Relaxed structures: P213 RhSi(100) on Ia-3 In2O3(100)

5 cells of RhSi(100) on 1 of In2O3(100), with [012] along [001]; the film is strained by −3.0% and −3.0% in the plane and +4.6% along its normal. The learned potential PET-MAD placed the film on the substrate, for up to three pairs of terminations. DFT then relaxed up to 6 Å on each side of the interface, with the rest of the substrate held and the rest of the film rigid, and the same atoms of each slab alone.

The strained slab of P213 RhSi(100) alone (50 Rh and 50 Si atoms), relaxed in r2SCAN+rVV10:
100
Lattice="10.1503 0 0 0 10.1503 0 0 0 24" pbc="T T F"
Si 8.797 0.523 6.823
Rh 4.41 0.899 6.777
Si 2.707 2.552 6.823
Rh 8.47 2.929 6.777
Si 6.767 4.583 6.823
Rh 2.38 4.959 6.777
Si 0.677 6.613 6.823
Rh 6.44 6.989 6.777
Si 4.737 8.643 6.823
Rh 0.35 9.02 6.777
Si 6.444 1.951 7.539
Si 0.354 3.981 7.54
Si 4.414 6.011 7.539
Si 8.474 8.041 7.539
Si 2.384 10.071 7.54
Rh 0.66 1.562 7.683
Rh 4.721 3.592 7.683
Rh 8.781 5.622 7.683
Rh 2.691 7.652 7.683
Rh 6.751 9.682 7.683
Rh 8.357 1.344 9.131
Si 4.071 1.705 9.115
Rh 2.267 3.374 9.132
Si 8.131 3.735 9.114
Rh 6.327 5.404 9.131
Si 2.041 5.765 9.115
Rh 0.237 7.434 9.131
Si 6.101 7.795 9.114
Rh 4.297 9.464 9.131
Si 0.011 9.825 9.114
Si 6.338 0.311 10.022
Rh 2.038 0.729 10.049
Si 0.247 2.341 10.022
Rh 6.098 2.76 10.05
Si 4.308 4.371 10.022
Rh 0.008 4.79 10.049
Si 8.368 6.401 10.022
Rh 4.068 6.82 10.05
Si 2.277 8.431 10.022
Rh 8.128 8.85 10.049
Rh 4.458 0.948 11.522
Rh 8.518 2.978 11.522
Rh 2.428 5.008 11.522
Rh 6.488 7.038 11.522
Rh 0.398 9.068 11.522
Si 8.74 0.584 11.553
Si 2.65 2.614 11.553
Si 6.71 4.644 11.553
Si 0.619 6.674 11.553
Si 4.68 8.704 11.553
Si 6.47 1.993 12.429
Si 0.38 4.023 12.429
Si 4.44 6.053 12.429
Si 8.5 8.083 12.429
Si 2.41 10.113 12.429
Rh 0.628 1.559 12.472
Rh 4.688 3.589 12.472
Rh 8.748 5.62 12.472
Rh 2.658 7.65 12.472
Rh 6.718 9.68 12.472
Rh 8.34 1.38 13.905
Rh 2.25 3.41 13.905
Rh 6.31 5.44 13.905
Rh 0.22 7.47 13.905
Rh 4.28 9.5 13.905
Si 4.064 1.736 13.976
Si 8.124 3.766 13.976
Si 2.034 5.796 13.976
Si 6.094 7.826 13.976
Si 0.004 9.856 13.976
Rh 2.023 0.749 14.833
Rh 6.083 2.78 14.833
Rh 10.143 4.809 14.833
Rh 4.053 6.84 14.833
Rh 8.113 8.87 14.833
Si 6.339 0.331 14.871
Si 0.249 2.361 14.871
Si 4.309 4.391 14.871
Si 8.369 6.422 14.871
Si 2.279 8.452 14.871
Rh 4.43 0.927 16.295
Rh 8.49 2.958 16.295
Rh 2.4 4.988 16.295
Rh 6.46 7.018 16.295
Rh 0.37 9.048 16.295
Si 8.74 0.586 16.489
Si 2.65 2.616 16.489
Si 6.71 4.646 16.489
Si 0.62 6.676 16.489
Si 4.68 8.706 16.489
Rh 0.668 1.577 17.178
Si 6.482 1.929 17.186
Rh 4.728 3.607 17.178
Si 0.391 3.959 17.186
Rh 8.788 5.637 17.178
Si 4.452 5.989 17.186
Rh 2.698 7.667 17.178
Si 8.512 8.019 17.186
Rh 6.758 9.697 17.178
Si 2.422 10.049 17.186

The interface (64 In, 96 O, 50 Rh and 50 Si atoms), relaxed in r2SCAN+rVV10:
260
Lattice="10.1503 0 0 0 10.1503 0 0 0 48" pbc="T T F"
O 6.409 3.886 6.934
O 8.836 6.259 6.933
In 5.575 2.577 8.142
In 9.663 7.572 8.142
In 7.619 5.078 8.165
In 2.544 0 8.694
O 3.721 1.761 8.836
O 1.368 8.387 8.833
O 6.556 1.081 9.2
O 8.963 3.626 9.176
O 6.267 6.527 9.173
O 8.681 9.07 9.197
O 1.162 1.143 9.68
O 3.92 9.009 9.686
O 6.185 3.774 9.784
O 9.039 6.376 9.78
In 7.704 2.471 10.445
In 7.526 7.684 10.443
In 5.189 0.315 10.547
In 10.041 9.839 10.547
In 2.545 2.448 10.597
In 9.93 4.764 10.629
In 5.3 5.39 10.625
In 2.536 7.704 10.598
O 9.044 1.218 11.547
O 3.901 3.886 11.461
O 1.177 6.267 11.463
O 6.186 8.935 11.547
O 1.169 3.529 11.8
O 3.909 6.622 11.801
O 3.561 1.08 11.853
O 1.516 9.072 11.852
O 6.309 1.545 12.004
O 8.54 3.906 11.98
O 6.691 6.246 11.978
O 8.921 8.608 12.004
In 2.538 5.075 12.709
In 7.613 0.001 12.763
In 4.769 2.532 13.066
In 9.796 2.534 13.084
In 0.306 7.62 13.067
In 5.43 7.617 13.083
In 2.538 0 13.427
In 7.613 5.076 13.456
O 1.201 1.568 14.185
O 6.276 3.507 14.185
O 8.949 6.643 14.185
O 3.874 8.582 14.185
O 8.582 1.111 14.275
O 3.507 3.964 14.275
O 1.568 6.186 14.275
O 6.643 9.04 14.275
O 3.964 1.201 14.642
O 9.04 3.874 14.642
O 6.186 6.276 14.642
O 1.111 8.949 14.642
In 0 0.34 15.612
In 2.538 2.538 15.612
In 7.613 2.538 15.612
In 5.075 4.735 15.612
In 0 5.415 15.612
In 2.538 7.613 15.612
In 7.613 7.613 15.612
In 5.075 9.81 15.612
O 6.186 1.201 16.581
O 1.111 3.874 16.581
O 3.964 6.276 16.581
O 9.04 8.949 16.581
O 1.568 1.111 16.948
O 6.643 3.964 16.948
O 8.582 6.186 16.948
O 3.507 9.04 16.948
O 8.949 1.568 17.038
O 3.874 3.507 17.038
O 1.201 6.643 17.038
O 6.276 8.582 17.038
In 7.613 0 17.809
In 2.538 5.075 17.809
In 0.34 2.538 18.149
In 5.415 2.538 18.149
In 4.735 7.613 18.149
In 9.81 7.613 18.149
In 2.538 0 18.489
In 7.613 5.075 18.489
O 3.874 1.568 19.26
O 8.949 3.507 19.26
O 6.276 6.643 19.26
O 1.201 8.582 19.26
O 6.643 1.111 19.35
O 1.568 3.964 19.35
O 3.507 6.186 19.35
O 8.582 9.04 19.35
O 1.111 1.201 19.717
O 6.186 3.874 19.717
O 9.04 6.276 19.717
O 3.964 8.949 19.717
In 5.075 0.34 20.687
In 2.538 2.538 20.687
In 7.613 2.538 20.687
In 0 4.735 20.687
In 5.075 5.415 20.687
In 2.538 7.613 20.687
In 7.613 7.613 20.687
In 0 9.81 20.687
O 9.04 1.201 21.656
O 3.964 3.874 21.656
O 1.111 6.276 21.656
O 6.186 8.949 21.656
O 3.507 1.111 22.023
O 8.582 3.964 22.023
O 6.643 6.186 22.023
O 1.568 9.04 22.023
O 6.276 1.568 22.114
O 1.201 3.507 22.114
O 3.874 6.643 22.114
O 8.949 8.582 22.114
In 2.539 5.077 22.848
In 7.613 0.002 22.858
In 4.733 2.537 23.22
In 9.845 2.519 23.221
In 0.344 7.617 23.223
In 5.382 7.633 23.229
In 7.611 5.084 23.595
In 2.545 10.141 23.556
O 1.242 1.562 24.297
O 3.837 8.574 24.317
O 8.636 1.092 24.372
O 3.481 3.949 24.362
O 1.602 6.212 24.365
O 6.598 9.063 24.369
O 6.266 3.534 24.483
O 8.959 6.634 24.503
O 4.019 1.194 24.733
O 1.06 8.95 24.742
O 8.996 3.886 24.824
O 6.222 6.28 24.857
In 7.617 2.386 25.691
In 4.93 4.801 25.681
In 0.159 5.338 25.663
In 7.628 7.802 25.711
In 0.034 0.329 25.783
In 2.641 2.414 25.813
In 2.423 7.73 25.845
In 5.057 9.841 25.794
O 6.328 1.114 26.665
O 1.119 3.748 26.68
O 8.916 9.089 26.693
O 3.924 6.355 26.756
O 1.592 1.018 27.023
O 3.507 9.105 27.023
O 3.956 3.583 27.079
O 1.125 6.531 27.105
O 8.95 1.756 27.218
O 6.299 8.496 27.203
In 2.541 5.041 27.689
In 7.62 0.045 27.985
In 0.52 2.3 28.233
In 4.623 7.8 28.202
O 5.702 6.068 29.265
O 1.676 4.161 29.351
Rh 7.594 0.281 30.591
Si 7.346 2.635 30.642
Rh 5.617 4.222 30.598
Rh 3.526 8.403 30.583
Si 3.267 0.638 30.664
Rh 1.544 2.278 30.663
Rh 9.58 6.417 30.725
Si 5.269 6.767 30.686
Si 1.179 4.86 30.756
Si 9.286 8.804 30.75
Si 9.634 1.258 31.256
Si 5.543 9.362 31.274
Si 1.517 7.348 31.38
Si 3.627 3.246 31.532
Si 7.606 5.245 31.462
Rh 5.328 1.597 31.607
Rh 9.385 3.681 31.594
Rh 3.273 5.737 31.643
Rh 1.226 9.777 31.584
Rh 7.272 7.767 31.651
Si 1.885 1.46 33.045
Rh 7.797 1.794 33.003
Si 5.981 3.498 32.995
Rh 1.689 3.86 33.008
Rh 5.747 5.887 33.023
Rh 9.785 7.948 33.044
Rh 3.702 9.928 33.022
Si 9.991 5.557 33.058
Si 3.914 7.562 33.067
Si 7.957 9.586 33.077
Si 5.723 0.823 33.92
Si 9.788 2.855 33.91
Si 3.694 4.899 33.932
Si 7.737 6.931 33.941
Si 1.654 8.96 33.914
Rh 10.017 0.408 34.014
Rh 3.943 2.431 33.975
Rh 7.987 4.454 33.98
Rh 1.872 6.492 34
Rh 5.923 8.52 34.036
Rh 7.587 0.213 35.442
Rh 1.51 2.242 35.436
Rh 5.563 4.268 35.433
Rh 3.512 8.332 35.444
Si 3.316 0.568 35.486
Si 7.377 2.595 35.479
Si 1.283 4.623 35.48
Rh 9.616 6.296 35.455
Si 5.339 6.649 35.487
Si 9.402 8.688 35.484
Si 9.646 1.189 36.36
Rh 5.338 1.622 36.403
Si 3.556 3.219 36.36
Rh 9.398 3.652 36.403
Si 7.616 5.249 36.36
Rh 3.308 5.682 36.403
Si 1.526 7.279 36.36
Rh 7.368 7.713 36.403
Si 5.586 9.309 36.36
Rh 1.278 9.743 36.403
Rh 7.776 1.802 37.836
Rh 1.686 3.832 37.836
Rh 5.746 5.862 37.836
Rh 9.806 7.892 37.836
Rh 3.716 9.922 37.836
Si 1.902 1.446 37.906
Si 5.962 3.476 37.906
Si 10.022 5.506 37.906
Si 3.932 7.536 37.906
Si 7.992 9.566 37.906
Rh 10.033 0.402 38.764
Si 5.716 0.82 38.802
Rh 3.943 2.432 38.764
Si 9.777 2.85 38.802
Rh 8.003 4.462 38.764
Si 3.687 4.88 38.802
Rh 1.913 6.492 38.764
Si 7.747 6.91 38.802
Rh 5.973 8.522 38.764
Si 1.656 8.941 38.802
Rh 7.626 0.224 40.225
Rh 1.536 2.254 40.225
Rh 5.596 4.284 40.225
Rh 9.656 6.314 40.225
Rh 3.566 8.344 40.225
Si 3.316 0.566 40.42
Si 7.376 2.596 40.42
Si 1.286 4.626 40.42
Si 5.346 6.656 40.42
Si 9.406 8.686 40.42
Si 9.634 1.253 41.116
Rh 5.298 1.605 41.109
Si 3.544 3.283 41.116
Rh 9.358 3.635 41.109
Si 7.604 5.313 41.116
Rh 3.268 5.665 41.109
Si 1.514 7.343 41.116
Rh 7.328 7.695 41.109
Si 5.574 9.373 41.116
Rh 1.238 9.725 41.109
